Relaxed structures: Zn0.125Cd0.875S0.125Se0.875/CdS0.9375Te0.0625 on InP(001)

Each layer is strained to the substrate's lattice, and an alloy is one quasirandom cell.

Bulk Zn0.125Cd0.875S0.125Se0.875, strained in its (001) plane (14 Cd, 2 S, 14 Se and 2 Zn atoms), relaxed in r2SCAN+rVV10:
32
Lattice="8.3226 0 0 0 8.3226 0 0 0 12.4413" pbc="T T T"
Cd 8.309 4.132 0.731
Cd 4.177 4.19 0.683
Zn 0.038 0.024 0.787
Cd 4.108 8.298 0.758
S 1.961 0.009 2.163
Se 6.339 8.32 2.193
Se 2.098 4.164 2.288
Se 6.226 4.17 2.313
Cd 2.061 1.992 3.77
Cd 6.252 2.046 3.84
Cd 2.054 6.338 3.783
Cd 6.256 6.282 3.857
Se 0.015 2.074 5.428
Se 4.14 2.066 5.394
Se 4.145 6.255 5.42
Se 0.009 6.249 5.454
Cd 4.198 0.015 7.026
Cd 8.291 0.011 7.048
Cd 4.195 4.143 7.023
Cd 8.3 4.15 7.045
Se 2.089 4.179 8.603
Se 2.091 8.305 8.576
Se 6.238 0.094 8.689
Se 6.249 4.057 8.719
Cd 2.057 2.066 10.156
Zn 6.268 2.051 10.165
Cd 2.115 6.258 10.207
Cd 6.218 6.257 10.207
Se 4.268 2.063 11.584
Se 8.225 1.957 11.681
S 4.161 6.262 11.687
Se 0.012 6.364 11.783

A superlattice of the two layers (45 Cd, 26 S, 21 Se, 1 Te and 3 Zn atoms), relaxed in r2SCAN:
96
Lattice="8.3226 0 0 0 8.3226 0 0 0 36.4295" pbc="T T T"
Cd 0.021 4.191 0.715
Cd 4.158 4.166 0.669
Zn 0.085 8.292 0.778
Cd 4.101 8.308 0.765
S 1.975 8.294 2.193
Se 6.354 8.302 2.163
Se 2.104 4.172 2.303
Se 6.235 4.164 2.267
Cd 2.053 1.985 3.762
Cd 6.267 2.037 3.802
Cd 2.062 6.321 3.825
Cd 6.249 6.269 3.83
Se 0.009 2.07 5.422
Se 4.153 2.06 5.368
Se 4.165 6.246 5.431
Se 8.311 6.243 5.454
Cd 4.198 0.021 7.019
Cd 8.288 0.007 7.047
Cd 4.198 4.124 7.018
Cd 8.299 4.145 7.044
Se 2.09 4.175 8.601
Se 2.09 8.302 8.575
Se 6.234 0.089 8.689
Se 6.248 4.056 8.719
Zn 6.263 2.049 10.156
Cd 2.05 2.064 10.16
Cd 2.11 6.253 10.213
Cd 6.212 6.253 10.213
Se 4.266 2.067 11.584
Se 8.214 1.958 11.681
S 4.156 6.26 11.698
Se 0.005 6.361 11.791
Cd 4.185 4.186 13.14
Zn 0.031 0.027 13.232
Cd 8.291 4.126 13.184
Cd 4.118 8.305 13.204
S 1.958 0.029 14.596
Se 6.339 0.009 14.655
Se 2.089 4.151 14.729
Se 6.223 4.17 14.79
Cd 2.045 1.994 16.235
Cd 2.029 6.344 16.187
Cd 6.241 2.046 16.327
Cd 6.256 6.295 16.327
Se 4.105 6.284 17.833
Se 4.118 2.05 17.871
Se 0.013 2.068 17.913
Se 0.025 6.268 17.903
Cd 4.136 4.181 19.426
Cd 0.001 0.002 19.541
Cd 0.012 4.172 19.497
Cd 4.148 8.315 19.508
S 6.215 4.179 20.917
S 2.095 4.178 20.957
S 2.086 8.316 20.992
S 6.223 8.313 20.971
Cd 2.108 2.096 22.414
Cd 6.207 2.101 22.39
Cd 6.227 6.228 22.435
Cd 2.085 6.237 22.456
S 8.312 2.087 23.814
S 4.165 2.087 23.903
S 4.162 6.243 23.926
S 8.312 6.243 23.899
Cd 8.319 0.045 25.312
Cd 8.32 4.124 25.312
Cd 4.161 0.01 25.384
Cd 4.161 4.159 25.385
S 2.052 0.048 26.816
S 6.268 0.048 26.817
S 2.051 4.12 26.807
S 6.269 4.12 26.808
Cd 1.95 6.241 28.197
Cd 6.377 6.241 28.194
Cd 2.09 2.09 28.361
Cd 6.235 2.089 28.358
S -0.001 2.096 29.819
S 4.165 2.109 29.848
S 0 6.23 29.823
Te 4.166 6.217 29.851
Cd 0.001 0.004 31.266
Cd 8.316 4.159 31.312
Cd 4.172 0.144 31.45
Cd 4.181 4.019 31.54
S 2.033 0.033 32.804
S 6.302 0.032 32.822
S 2.017 4.13 32.879
S 6.322 4.129 32.919
Cd 2.014 2.049 34.337
Cd 2.051 6.273 34.258
Cd 6.294 6.285 34.297
Cd 6.33 2.033 34.379
S 4.157 2.051 35.706
S 4.157 6.263 35.677
S 0.03 6.381 35.819
S 0.031 1.944 35.909
